Relaxed point defects in Sc2Ni7 (R-3m)

Each is one defect in a periodic cell, named by the atoms that it adds and removes. Nearby atoms may have rearranged, and its site needn't be the most stable one. Unless it was free, the lattice is the bulk crystal's, which may come from another functional.

One Sc vacancy (Ni56Sc15, net moment 15.5 μB), relaxed in r2SCAN:
71
Lattice="9.4957 0 0 -14.2436 8.2236 0 -23.7393 13.7059 11.7584" pbc="T T T"
Ni -3.557 2.053 0.01
Ni -1.184 2.058 0.009
Ni 1.184 2.058 0.009
Ni 3.557 2.053 0.01
Ni -4.748 4.117 0.01
Ni -5.938 6.169 0.009
Ni -3.557 6.169 0.009
Ni -11.869 8.22 0.009
Ni -7.122 8.22 0.009
Sc -7.12 4.111 1.801
Sc -2.375 4.111 1.801
Sc -9.496 8.225 1.801
Sc -14.244 8.224 1.926
Ni -4.748 2.741 1.967
Ni 0 2.751 1.965
Ni -9.496 5.482 1.956
Ni -4.748 5.5 1.97
Ni -11.861 6.848 1.965
Ni -7.131 6.848 1.965
Ni -16.602 9.585 1.97
Ni -11.885 9.585 1.97
Ni -10.671 6.161 3.919
Ni -8.321 6.161 3.919
Ni -5.936 6.161 3.924
Ni -3.559 6.161 3.924
Ni -11.863 8.226 3.924
Ni -7.128 8.226 3.924
Ni -17.792 10.272 3.913
Ni -15.436 10.284 3.924
Ni -13.051 10.284 3.924
Ni -10.696 10.272 3.913
Ni -14.244 12.349 3.919
Ni -18.991 12.35 3.913
Sc -9.496 8.255 5.222
Sc -21.338 12.319 5.222
Sc -16.645 12.319 5.222
Ni -18.991 10.965 5.869
Ni -14.244 11.003 5.879
Ni -26.08 15.058 5.879
Ni -21.398 15.058 5.879
Sc -16.41 9.474 6.431
Sc -12.077 9.474 6.431
Sc -18.991 13.945 6.431
Sc -23.739 13.706 6.565
Ni -9.496 9.585 7.795
Ni -15.448 11.645 7.839
Ni -13.039 11.645 7.839
Ni -20.186 11.654 7.795
Ni -17.797 11.654 7.795
Ni -21.353 13.693 7.839
Ni -16.63 13.693 7.839
Ni -24.922 15.779 7.839
Ni -22.557 15.779 7.839
Ni -14.244 9.593 7.91
Ni -27.302 15.763 7.91
Ni -20.177 15.763 7.91
Ni -21.359 12.332 9.787
Ni -16.624 12.332 9.787
Ni -26.091 15.063 9.809
Ni -21.388 15.063 9.809
Ni -28.487 16.447 9.831
Ni -23.739 16.454 9.787
Ni -33.235 19.188 9.767
Ni -28.487 19.215 9.809
Sc -18.991 13.702 9.942
Sc -30.865 17.82 9.942
Sc -26.11 17.82 9.942
Sc -23.739 13.706 10.007
Ni -23.739 17.82 11.747
Ni -34.42 19.872 11.747
Ni -32.05 19.872 11.747

One Ni vacancy (Ni55Sc16, net moment 13.8 μB), relaxed in r2SCAN:
71
Lattice="9.4957 0 0 -14.2436 8.2236 0 -23.7393 13.7059 11.7584" pbc="T T T"
Ni 2.383 0 0
Ni 7.113 0 0
Ni -3.574 2.063 0.032
Ni -1.191 2.064 0
Ni 1.191 2.064 0
Ni 3.574 2.063 0.032
Ni -4.748 4.097 0.032
Ni -5.94 6.16 0
Ni -3.556 6.16 0
Sc -7.063 4.078 1.784
Sc -2.433 4.078 1.784
Sc -14.244 8.224 1.76
Sc -9.496 8.292 1.784
Ni 0 2.763 1.962
Ni -9.496 5.482 1.965
Ni -4.748 5.533 1.959
Ni -11.851 6.842 1.962
Ni -7.141 6.842 1.962
Ni -16.573 9.569 1.959
Ni -11.914 9.569 1.959
Ni -10.673 6.162 3.922
Ni -8.319 6.162 3.922
Ni -5.93 6.156 3.912
Ni -3.566 6.156 3.912
Ni -11.862 8.234 3.912
Ni -7.129 8.234 3.912
Ni -17.81 10.282 3.867
Ni -15.443 10.281 3.912
Ni -13.044 10.281 3.912
Ni -10.678 10.282 3.867
Ni -18.991 12.329 3.867
Ni -14.244 12.347 3.922
Sc -14.244 8.224 5.195
Sc -9.496 8.22 5.189
Sc -21.368 12.337 5.189
Sc -16.615 12.337 5.189
Ni -18.991 10.965 5.836
Ni -14.244 10.961 5.882
Ni -26.116 15.078 5.882
Ni -21.362 15.078 5.882
Sc -16.618 9.594 6.537
Sc -11.869 9.594 6.537
Sc -18.991 13.705 6.537
Sc -23.739 13.706 6.562
Ni -14.244 9.581 7.845
Ni -9.496 9.584 7.818
Ni -20.187 11.655 7.818
Ni -17.796 11.655 7.818
Ni -15.439 11.652 7.848
Ni -13.048 11.652 7.848
Ni -21.363 13.697 7.848
Ni -16.62 13.697 7.848
Ni -27.312 15.768 7.845
Ni -24.92 15.768 7.848
Ni -22.558 15.768 7.848
Ni -20.167 15.768 7.845
Ni -21.356 12.33 9.792
Ni -16.627 12.33 9.792
Ni -26.128 15.085 9.805
Ni -21.351 15.085 9.805
Ni -28.487 16.447 9.82
Ni -23.739 16.458 9.792
Ni -33.235 19.188 9.777
Ni -28.487 19.171 9.805
Sc -23.739 13.706 9.98
Sc -18.991 13.697 9.982
Sc -30.869 17.822 9.982
Sc -26.106 17.822 9.982
Ni -23.739 17.821 11.756
Ni -34.419 19.872 11.756
Ni -32.051 19.872 11.756
